Relaxed structures from a DFT study of Mn substituting for Rh at the Σ3 (111)[1-10] symmetric tilt grain boundary in CsCl-type RhAl

They can include metastable forms and reference structures, such as a clean host or a free molecule. Learned potentials proposed many of the starting structures, and made any amorphous part.

A periodic cell (56 Al, 1 Mn and 55 Rh atoms, net moment 3.4 μB), relaxed in r2SCAN with the first 20 atoms held:
112
Lattice="8.4246 0 0 4.2123 7.2959 0 0 0 24.8671" pbc="T T T"
Rh 2.106 1.216 0
Rh 6.318 1.216 0
Rh 4.212 4.864 0
Rh 8.425 4.864 0
Al 0 0 1.223
Al 4.212 0 1.223
Al 2.106 3.648 1.223
Al 6.318 3.648 1.223
Rh 4.212 2.432 1.934
Rh 8.425 2.432 1.934
Rh 6.318 6.08 1.934
Rh 10.531 6.08 1.934
Rh 4.212 2.432 22.933
Rh 8.425 2.432 22.933
Rh 6.318 6.08 22.933
Rh 10.531 6.08 22.933
Al 0 0 23.644
Al 4.212 0 23.644
Al 2.106 3.648 23.644
Al 6.318 3.648 23.644
Al 2.106 1.215 2.707
Al 6.319 1.215 2.707
Al 4.212 4.864 2.707
Al 8.424 4.864 2.704
Rh 2.106 3.647 3.674
Rh 6.319 3.647 3.674
Rh 4.212 7.295 3.675
Rh 8.425 7.295 3.674
Al 4.212 2.43 4.469
Al 8.425 2.429 4.474
Al 6.318 6.079 4.474
Al 10.532 6.079 4.474
Rh 8.425 4.862 5.348
Rh 2.106 1.214 5.353
Rh 6.319 1.214 5.353
Rh 4.212 4.862 5.353
Al 2.106 3.645 6.208
Al 6.319 3.645 6.208
Al 4.212 7.293 6.211
Al 8.425 7.292 6.208
Rh 4.213 2.428 7.054
Rh 8.425 2.428 7.066
Rh 6.319 6.075 7.066
Rh 10.531 6.075 7.066
Al 2.105 1.21 7.95
Al 6.32 1.21 7.95
Al 4.212 4.862 7.95
Al 8.425 4.859 7.926
Rh 2.109 3.641 8.743
Rh 6.316 3.641 8.743
Rh 4.212 7.292 8.748
Rh 8.425 7.294 8.742
Al 4.213 2.427 9.656
Al 8.425 2.407 9.711
Al 6.301 6.084 9.71
Al 10.549 6.084 9.71
Rh 8.425 4.858 10.439
Rh 2.134 1.226 10.505
Rh 6.291 1.226 10.505
Rh 4.213 4.829 10.505
Al 6.376 3.676 11.197
Al 10.473 3.676 11.197
Al 8.424 7.223 11.195
Al 4.212 7.291 11.204
Mn 4.212 2.438 12.434
Rh 8.425 2.44 12.434
Rh 6.327 6.077 12.434
Rh 10.521 6.077 12.433
Al 6.375 3.676 13.67
Al 10.473 3.676 13.67
Al 8.424 7.222 13.672
Al 4.212 7.291 13.663
Rh 2.133 1.225 14.362
Rh 6.29 1.225 14.362
Rh 4.212 4.828 14.362
Rh 8.424 4.858 14.428
Al 4.212 2.427 15.211
Al 8.424 2.407 15.156
Al 6.3 6.084 15.156
Al 10.548 6.084 15.157
Rh 2.108 3.641 16.124
Rh 6.315 3.641 16.124
Rh 4.212 7.291 16.119
Rh 8.424 7.294 16.125
Al 2.104 1.21 16.917
Al 6.32 1.21 16.918
Al 4.212 4.862 16.917
Al 8.424 4.859 16.942
Rh 4.212 2.428 17.813
Rh 8.424 2.428 17.801
Rh 6.318 6.075 17.801
Rh 10.53 6.075 17.801
Al 2.105 3.645 18.659
Al 6.319 3.645 18.659
Al 4.212 7.293 18.656
Al 8.424 7.292 18.659
Rh 2.106 1.214 19.514
Rh 6.318 1.214 19.514
Rh 4.212 4.862 19.514
Rh 8.424 4.862 19.519
Al 4.212 2.43 20.398
Al 8.424 2.429 20.393
Al 6.317 6.079 20.393
Al 10.531 6.079 20.393
Rh 2.106 3.647 21.193
Rh 6.319 3.647 21.194
Rh 4.212 7.295 21.192
Rh 8.424 7.295 21.193
Al 2.106 1.215 22.16
Al 6.319 1.215 22.16
Al 4.212 4.864 22.16
Al 8.425 4.864 22.163

A periodic cell (56 Al, 1 Mn and 55 Rh atoms, net moment 5 μB), relaxed in r2SCAN with the first 20 atoms held:
112
Lattice="8.4246 0 0 4.2123 7.2959 0 0 0 24.8671" pbc="T T T"
Rh 2.106 1.216 0
Rh 6.318 1.216 0
Rh 4.212 4.864 0
Rh 8.425 4.864 0
Al 0 0 1.223
Al 4.212 0 1.223
Al 2.106 3.648 1.223
Al 6.318 3.648 1.223
Rh 4.212 2.432 1.934
Rh 8.425 2.432 1.934
Rh 6.318 6.08 1.934
Rh 10.531 6.08 1.934
Rh 4.212 2.432 22.933
Rh 8.425 2.432 22.933
Rh 6.318 6.08 22.933
Rh 10.531 6.08 22.933
Al 0 0 23.644
Al 4.212 0 23.644
Al 2.106 3.648 23.644
Al 6.318 3.648 23.644
Al 2.106 1.216 2.714
Al 6.318 1.217 2.708
Al 4.213 4.863 2.709
Al 8.423 4.863 2.708
Rh 0.001 0 3.675
Rh 4.212 0 3.675
Rh 2.106 3.646 3.675
Rh 6.319 3.647 3.674
Al 4.211 2.43 4.482
Al 8.426 2.43 4.482
Al 6.319 6.08 4.482
Al 10.531 6.079 4.468
Rh 2.106 1.215 5.361
Rh 6.319 1.222 5.351
Rh 4.219 4.858 5.351
Rh 8.418 4.859 5.351
Al 2.106 3.644 6.211
Al 6.319 3.645 6.221
Al 4.214 7.294 6.212
Al 8.423 7.294 6.212
Rh 10.531 6.077 7.033
Rh 4.205 2.424 7.081
Rh 8.433 2.424 7.081
Rh 6.319 6.086 7.081
Al 6.319 1.22 7.936
Al 4.218 4.857 7.936
Al 8.419 4.857 7.936
Al 2.106 1.212 8.012
Rh 2.106 3.645 8.747
Rh 4.212 7.291 8.749
Rh 8.425 7.291 8.748
Rh 6.319 3.644 8.752
Al 10.531 6.074 9.639
Al 4.151 2.392 9.741
Al 8.487 2.392 9.741
Al 6.319 6.144 9.74
Rh 6.319 1.232 10.472
Rh 4.231 4.848 10.473
Rh 8.406 4.848 10.473
Al 6.318 3.642 11.202
Al 10.531 3.787 11.183
Al 8.551 7.218 11.183
Al 12.51 7.217 11.183
Mn 2.106 1.209 11.585
Rh 10.53 6.075 12.444
Rh 4.247 2.448 12.457
Rh 8.39 2.449 12.457
Rh 6.319 6.035 12.458
Al 2.106 3.638 13.64
Al 4.216 7.291 13.64
Al 8.421 7.291 13.64
Al 6.319 3.64 13.677
Rh 2.106 1.21 14.346
Rh 6.319 1.212 14.377
Rh 4.215 4.855 14.377
Rh 8.422 4.855 14.378
Al 4.213 2.426 15.161
Al 8.423 2.426 15.161
Al 6.318 6.073 15.161
Al 10.53 6.073 15.15
Rh 2.106 3.633 16.105
Rh 6.318 3.643 16.125
Rh 4.22 7.295 16.105
Rh 8.417 7.295 16.105
Al 2.106 1.211 16.931
Al 6.318 1.208 16.918
Al 4.21 4.86 16.918
Al 8.427 4.86 16.918
Rh 4.214 2.428 17.796
Rh 8.423 2.428 17.796
Rh 6.318 6.073 17.796
Rh 10.531 6.075 17.789
Al 2.106 3.644 18.651
Al 6.318 3.644 18.661
Al 4.212 7.292 18.651
Al 8.425 7.292 18.651
Rh 2.106 1.214 19.511
Rh 6.318 1.212 19.508
Rh 4.211 4.863 19.508
Rh 8.426 4.862 19.508
Al 4.213 2.43 20.391
Al 8.424 2.43 20.391
Al 6.318 6.078 20.391
Al 10.531 6.078 20.391
Rh 2.106 3.647 21.19
Rh 6.318 3.647 21.192
Rh 4.212 7.295 21.19
Rh 8.424 7.295 21.19
Al 2.106 1.216 22.16
Al 6.319 1.215 22.159
Al 4.212 4.864 22.159
Al 8.425 4.864 22.159

A slab (56 Al, 1 Mn and 55 Rh atoms, net moment 4.8 μB), relaxed in r2SCAN with the first 20 atoms held:
112
Lattice="8.4246 0 0 4.2123 7.2959 0 0 0 36.31" pbc="T T F"
Rh 4.208 2.438 16.63
Rh 8.42 2.438 16.63
Rh 6.314 6.086 16.63
Rh 10.526 6.086 16.63
Al 4.208 0.006 17.323
Al 8.421 0.006 17.323
Al 6.314 3.654 17.323
Al 10.527 3.654 17.323
Rh 2.102 1.222 18.542
Rh 6.314 1.222 18.542
Rh 4.208 4.87 18.542
Rh 8.42 4.87 18.542
Al 4.208 0.006 19.759
Al 8.421 0.006 19.759
Al 6.314 3.654 19.759
Al 10.527 3.654 19.759
Rh 4.208 2.438 20.448
Rh 8.42 2.438 20.448
Rh 6.314 6.086 20.448
Rh 10.526 6.086 20.448
Rh 8.421 2.46 6.524
Rh 6.333 6.075 6.524
Rh 10.508 6.075 6.524
Al 8.42 0.007 7.088
Al 6.325 3.661 7.169
Al 10.516 3.661 7.169
Al 8.42 7.29 7.169
Rh 2.126 1.236 8.084
Rh 6.29 1.236 8.084
Rh 4.208 4.842 8.082
Rh 8.421 4.87 8.119
Al 4.208 2.438 8.775
Al 8.42 2.436 8.903
Al 6.312 6.087 8.903
Al 10.528 6.087 8.903
Rh 4.208 0.019 9.799
Rh 8.42 0.006 9.816
Rh 2.112 3.648 9.799
Rh 6.304 3.648 9.799
Al 2.105 1.224 10.591
Al 6.311 1.224 10.591
Al 4.208 4.865 10.59
Al 8.42 4.87 10.6
Rh 4.208 2.438 11.493
Rh 8.42 2.443 11.502
Rh 6.318 6.084 11.501
Rh 10.522 6.084 11.501
Al 4.208 0.008 12.32
Al 8.42 0.005 12.323
Al 6.312 3.652 12.32
Al 10.529 3.652 12.32
Rh 2.1 1.221 13.198
Rh 6.316 1.221 13.198
Rh 4.208 4.872 13.198
Rh 8.42 4.87 13.206
Al 4.208 2.437 14.066
Al 8.42 2.437 14.075
Al 6.314 6.085 14.075
Al 10.526 6.085 14.075
Rh 4.208 0.007 14.877
Rh 8.42 0.005 14.878
Rh 6.313 3.653 14.878
Rh 10.528 3.653 14.878
Al 2.102 1.222 15.832
Al 6.314 1.222 15.832
Al 4.208 4.87 15.832
Al 8.42 4.87 15.834
Al 2.1 1.221 21.245
Al 6.315 1.221 21.245
Al 4.208 4.871 21.245
Al 8.42 4.869 21.238
Rh 4.208 0.001 22.205
Rh 8.42 0.005 22.205
Rh 6.317 3.654 22.205
Rh 10.523 3.654 22.205
Al 4.208 2.436 22.984
Al 8.42 2.433 23.011
Al 6.311 6.087 23.012
Al 10.53 6.087 23.012
Rh 2.1 1.219 23.883
Rh 6.316 1.219 23.883
Rh 4.208 4.87 23.883
Rh 8.42 4.868 23.881
Al 4.208 0.001 24.752
Al 8.42 0.003 24.761
Al 6.316 3.653 24.752
Al 10.524 3.653 24.752
Rh 4.208 2.434 25.543
Rh 8.42 2.422 25.6
Rh 6.304 6.088 25.6
Rh 10.537 6.088 25.6
Al 8.42 4.866 26.44
Al 2.1 1.216 26.501
Al 6.316 1.216 26.501
Al 4.208 4.87 26.502
Rh 8.42 0.002 27.317
Rh 6.32 3.653 27.264
Rh 10.521 3.653 27.264
Rh 8.42 7.291 27.264
Al 4.208 2.433 28.047
Al 8.421 2.412 28.327
Al 6.295 6.093 28.327
Al 10.546 6.093 28.327
Rh 8.42 4.866 28.91
Rh 2.163 1.254 29.052
Rh 6.254 1.254 29.052
Rh 4.208 4.796 29.053
Al 6.443 3.719 29.845
Al 10.398 3.719 29.845
Al 8.42 7.151 29.846
Al 12.633 7.295 29.837
Mn 4.208 2.434 30.637

A slab (56 Al, 1 Mn and 55 Rh atoms, net moment 4.3 μB), relaxed in r2SCAN with the first 20 atoms held:
112
Lattice="8.4246 0 0 4.2123 7.2959 0 0 0 36.31" pbc="T T F"
Rh 4.208 2.438 16.63
Rh 8.42 2.438 16.63
Rh 6.314 6.086 16.63
Rh 10.526 6.086 16.63
Al 4.208 0.006 17.323
Al 8.421 0.006 17.323
Al 6.314 3.654 17.323
Al 10.527 3.654 17.323
Rh 2.102 1.222 18.542
Rh 6.314 1.222 18.542
Rh 4.208 4.87 18.542
Rh 8.42 4.87 18.542
Al 4.208 0.006 19.759
Al 8.421 0.006 19.759
Al 6.314 3.654 19.759
Al 10.527 3.654 19.759
Rh 4.208 2.438 20.448
Rh 8.42 2.438 20.448
Rh 6.314 6.086 20.448
Rh 10.526 6.086 20.448
Rh 10.526 6.086 6.437
Rh 4.092 2.37 6.55
Rh 8.537 2.37 6.55
Rh 6.314 6.219 6.55
Al 6.314 3.654 7.129
Al 10.526 3.764 7.098
Al 8.516 7.245 7.1
Al 12.536 7.245 7.1
Mn 2.102 1.221 7.851
Rh 6.314 1.238 8.08
Rh 4.222 4.86 8.079
Rh 8.406 4.86 8.079
Al 4.241 2.456 8.922
Al 8.387 2.456 8.922
Al 6.314 6.046 8.922
Al 10.526 6.085 8.866
Rh 0.02 0.019 9.774
Rh 4.183 0.02 9.774
Rh 2.102 3.625 9.774
Rh 6.314 3.654 9.818
Al 2.102 1.221 10.605
Al 6.314 1.209 10.593
Al 4.197 4.875 10.593
Al 8.431 4.875 10.593
Rh 4.205 2.436 11.5
Rh 8.423 2.436 11.5
Rh 6.314 6.089 11.5
Rh 10.526 6.086 11.493
Al 4.21 0.004 12.317
Al 8.418 0.004 12.317
Al 6.314 3.653 12.329
Al 10.526 3.655 12.316
Rh 2.102 1.222 13.202
Rh 6.314 1.223 13.196
Rh 4.209 4.869 13.196
Rh 8.419 4.869 13.196
Al 4.208 2.437 14.078
Al 8.421 2.437 14.078
Al 6.314 6.085 14.078
Al 10.526 6.085 14.073
Rh 4.209 0.005 14.875
Rh 8.419 0.005 14.875
Rh 6.314 3.653 14.878
Rh 10.526 3.654 14.875
Al 2.102 1.222 15.837
Al 6.314 1.221 15.836
Al 4.207 4.87 15.836
Al 8.421 4.87 15.836
Al 2.102 1.222 21.248
Al 6.314 1.222 21.247
Al 4.208 4.87 21.247
Al 8.42 4.87 21.247
Rh 4.208 0.005 22.202
Rh 8.42 0.005 22.202
Rh 6.314 3.653 22.202
Rh 10.526 3.653 22.202
Al 4.208 2.438 23.013
Al 8.42 2.438 23.013
Al 6.314 6.085 23.013
Al 10.526 6.085 23.013
Rh 2.102 1.222 23.878
Rh 6.314 1.222 23.878
Rh 4.208 4.87 23.878
Rh 8.42 4.87 23.878
Al 4.208 0.006 24.753
Al 8.42 0.006 24.753
Al 6.314 3.654 24.753
Al 10.526 3.654 24.753
Rh 4.208 2.438 25.588
Rh 8.42 2.438 25.588
Rh 6.314 6.086 25.588
Rh 10.526 6.086 25.588
Al 2.102 1.222 26.476
Al 6.314 1.222 26.476
Al 4.208 4.87 26.476
Al 8.42 4.87 26.476
Rh 4.208 0.007 27.26
Rh 8.42 0.007 27.26
Rh 6.314 3.655 27.26
Rh 10.526 3.655 27.26
Al 4.208 2.439 28.317
Al 8.42 2.439 28.317
Al 6.314 6.087 28.317
Al 10.526 6.087 28.317
Rh 2.102 1.223 28.96
Rh 6.314 1.223 28.96
Rh 4.208 4.871 28.96
Rh 8.42 4.871 28.96
Al 4.208 0.006 29.818
Al 8.42 0.006 29.818
Al 6.314 3.654 29.818
Al 10.526 3.654 29.818

A slab (56 Al, 1 Mn and 55 Rh atoms, net moment 4.2 μB), relaxed in r2SCAN with the first 20 atoms held:
112
Lattice="8.4246 0 0 4.2123 7.2959 0 0 0 36.31" pbc="T T F"
Rh 4.208 2.438 16.63
Rh 8.42 2.438 16.63
Rh 6.314 6.086 16.63
Rh 10.526 6.086 16.63
Al 4.208 0.006 17.323
Al 8.421 0.006 17.323
Al 6.314 3.654 17.323
Al 10.527 3.654 17.323
Rh 2.102 1.222 18.542
Rh 6.314 1.222 18.542
Rh 4.208 4.87 18.542
Rh 8.42 4.87 18.542
Al 4.208 0.006 19.759
Al 8.421 0.006 19.759
Al 6.314 3.654 19.759
Al 10.527 3.654 19.759
Rh 4.208 2.438 20.448
Rh 8.42 2.438 20.448
Rh 6.314 6.086 20.448
Rh 10.526 6.086 20.448
Mn 4.208 2.437 6.368
Rh 8.42 2.422 6.493
Rh 6.3 6.094 6.494
Rh 10.541 6.094 6.494
Al 8.42 0.006 7.113
Al 6.429 3.72 7.173
Al 10.411 3.72 7.173
Al 8.42 7.168 7.173
Rh 2.195 1.275 8.014
Rh 6.221 1.275 8.014
Rh 4.208 4.761 8.012
Rh 8.42 4.869 8.134
Al 8.42 2.406 8.877
Al 6.287 6.1 8.877
Al 10.553 6.1 8.877
Al 4.208 2.437 8.989
Rh 4.208 0.005 9.8
Rh 8.42 0.005 9.774
Rh 6.314 3.653 9.801
Rh 10.526 3.653 9.801
Al 2.101 1.221 10.573
Al 6.314 1.221 10.573
Al 4.208 4.869 10.572
Al 8.42 4.869 10.617
Rh 4.208 2.438 11.525
Rh 8.42 2.434 11.491
Rh 6.312 6.087 11.491
Rh 10.529 6.087 11.491
Al 4.208 0.003 12.323
Al 8.42 0.005 12.317
Al 6.316 3.654 12.323
Al 10.525 3.654 12.323
Rh 2.099 1.22 13.194
Rh 6.316 1.22 13.194
Rh 4.208 4.872 13.194
Rh 8.42 4.87 13.204
Al 4.208 2.437 14.086
Al 8.42 2.435 14.073
Al 6.312 6.086 14.073
Al 10.528 6.086 14.073
Rh 4.208 0.005 14.876
Rh 8.42 0.005 14.876
Rh 6.315 3.654 14.876
Rh 10.526 3.653 14.876
Al 2.101 1.221 15.834
Al 6.315 1.221 15.834
Al 4.208 4.87 15.833
Al 8.42 4.87 15.84
Al 2.102 1.222 21.247
Al 6.314 1.222 21.247
Al 4.208 4.87 21.247
Al 8.42 4.87 21.248
Rh 4.208 0.006 22.202
Rh 8.42 0.005 22.202
Rh 6.314 3.653 22.202
Rh 10.526 3.653 22.202
Al 4.208 2.438 23.013
Al 8.42 2.438 23.013
Al 6.314 6.085 23.013
Al 10.526 6.085 23.013
Rh 2.102 1.222 23.878
Rh 6.314 1.222 23.878
Rh 4.208 4.87 23.878
Rh 8.42 4.87 23.878
Al 4.208 0.006 24.754
Al 8.42 0.006 24.754
Al 6.314 3.654 24.754
Al 10.526 3.654 24.754
Rh 4.208 2.438 25.588
Rh 8.42 2.438 25.588
Rh 6.314 6.086 25.588
Rh 10.526 6.086 25.588
Al 2.102 1.222 26.476
Al 6.314 1.222 26.476
Al 4.208 4.87 26.476
Al 8.42 4.87 26.476
Rh 4.208 0.007 27.26
Rh 8.42 0.007 27.26
Rh 6.314 3.655 27.26
Rh 10.526 3.655 27.26
Al 4.208 2.439 28.317
Al 8.42 2.439 28.317
Al 6.314 6.087 28.317
Al 10.526 6.087 28.317
Rh 2.102 1.223 28.96
Rh 6.314 1.223 28.96
Rh 4.208 4.871 28.96
Rh 8.42 4.871 28.96
Al 4.208 0.006 29.819
Al 8.42 0.006 29.819
Al 6.314 3.654 29.819
Al 10.526 3.654 29.819

A slab (56 Al and 56 Rh atoms), relaxed in r2SCAN with the first 20 atoms held:
112
Lattice="8.4246 0 0 4.2123 7.2959 0 0 0 36.31" pbc="T T F"
Rh 4.208 2.438 16.63
Rh 8.42 2.438 16.63
Rh 6.314 6.086 16.63
Rh 10.526 6.086 16.63
Al 4.208 0.006 17.323
Al 8.421 0.006 17.323
Al 6.314 3.654 17.323
Al 10.527 3.654 17.323
Rh 2.102 1.222 18.542
Rh 6.314 1.222 18.542
Rh 4.208 4.87 18.542
Rh 8.42 4.87 18.542
Al 4.208 0.006 19.759
Al 8.421 0.006 19.759
Al 6.314 3.654 19.759
Al 10.527 3.654 19.759
Rh 4.208 2.438 20.448
Rh 8.42 2.438 20.448
Rh 6.314 6.086 20.448
Rh 10.526 6.086 20.448
Rh 8.42 2.459 6.523
Rh 6.332 6.075 6.523
Rh 10.508 6.075 6.523
Al 8.42 0.006 7.088
Al 6.325 3.66 7.168
Al 10.515 3.66 7.168
Al 8.42 7.288 7.168
Rh 2.127 1.236 8.083
Rh 6.289 1.236 8.083
Rh 4.208 4.84 8.082
Rh 8.42 4.869 8.118
Al 4.208 2.437 8.775
Al 8.42 2.435 8.903
Al 6.312 6.086 8.903
Al 10.528 6.086 8.903
Rh 4.208 0.018 9.798
Rh 8.42 0.005 9.816
Rh 2.112 3.647 9.798
Rh 6.304 3.647 9.798
Al 2.105 1.223 10.59
Al 6.311 1.223 10.59
Al 4.208 4.864 10.589
Al 8.42 4.869 10.599
Rh 4.208 2.437 11.493
Rh 8.42 2.442 11.501
Rh 6.318 6.083 11.501
Rh 10.523 6.083 11.501
Al 4.208 0.007 12.32
Al 8.42 0.004 12.323
Al 6.312 3.651 12.32
Al 10.529 3.651 12.32
Rh 2.1 1.22 13.198
Rh 6.316 1.22 13.198
Rh 4.208 4.871 13.197
Rh 8.42 4.869 13.206
Al 4.208 2.437 14.066
Al 8.42 2.437 14.074
Al 6.314 6.085 14.075
Al 10.526 6.085 14.075
Rh 4.208 0.006 14.877
Rh 8.42 0.005 14.878
Rh 6.313 3.652 14.877
Rh 10.527 3.652 14.877
Al 2.102 1.222 15.833
Al 6.314 1.222 15.833
Al 4.208 4.869 15.833
Al 8.42 4.869 15.835
Al 2.101 1.221 21.248
Al 6.314 1.221 21.248
Al 4.208 4.87 21.248
Al 8.42 4.87 21.248
Rh 4.208 0.003 22.201
Rh 8.42 0.005 22.202
Rh 6.316 3.654 22.201
Rh 10.525 3.654 22.201
Al 4.208 2.437 23.002
Al 8.42 2.437 23.014
Al 6.314 6.085 23.014
Al 10.526 6.085 23.014
Rh 2.104 1.223 23.876
Rh 6.311 1.223 23.876
Rh 4.208 4.867 23.876
Rh 8.42 4.869 23.881
Al 4.208 0.003 24.758
Al 8.42 0.005 24.755
Al 6.316 3.654 24.758
Al 10.524 3.654 24.758
Rh 4.208 2.438 25.577
Rh 8.42 2.435 25.586
Rh 6.311 6.087 25.585
Rh 10.529 6.087 25.585
Al 2.096 1.218 26.483
Al 6.32 1.218 26.483
Al 4.208 4.876 26.483
Al 8.42 4.869 26.478
Rh 8.42 0.006 27.265
Rh 6.323 3.659 27.267
Rh 10.517 3.659 27.267
Rh 8.42 7.291 27.267
Al 4.208 2.438 28.144
Al 8.42 2.445 28.318
Al 6.32 6.081 28.315
Al 10.52 6.081 28.315
Rh 2.066 1.201 28.972
Rh 6.35 1.201 28.972
Rh 4.208 4.911 28.973
Rh 8.42 4.87 28.971
Al 8.42 0.007 29.808
Al 4.208 0.03 29.888
Al 2.12 3.641 29.889
Al 6.296 3.641 29.889
Rh 4.208 2.44 30.503
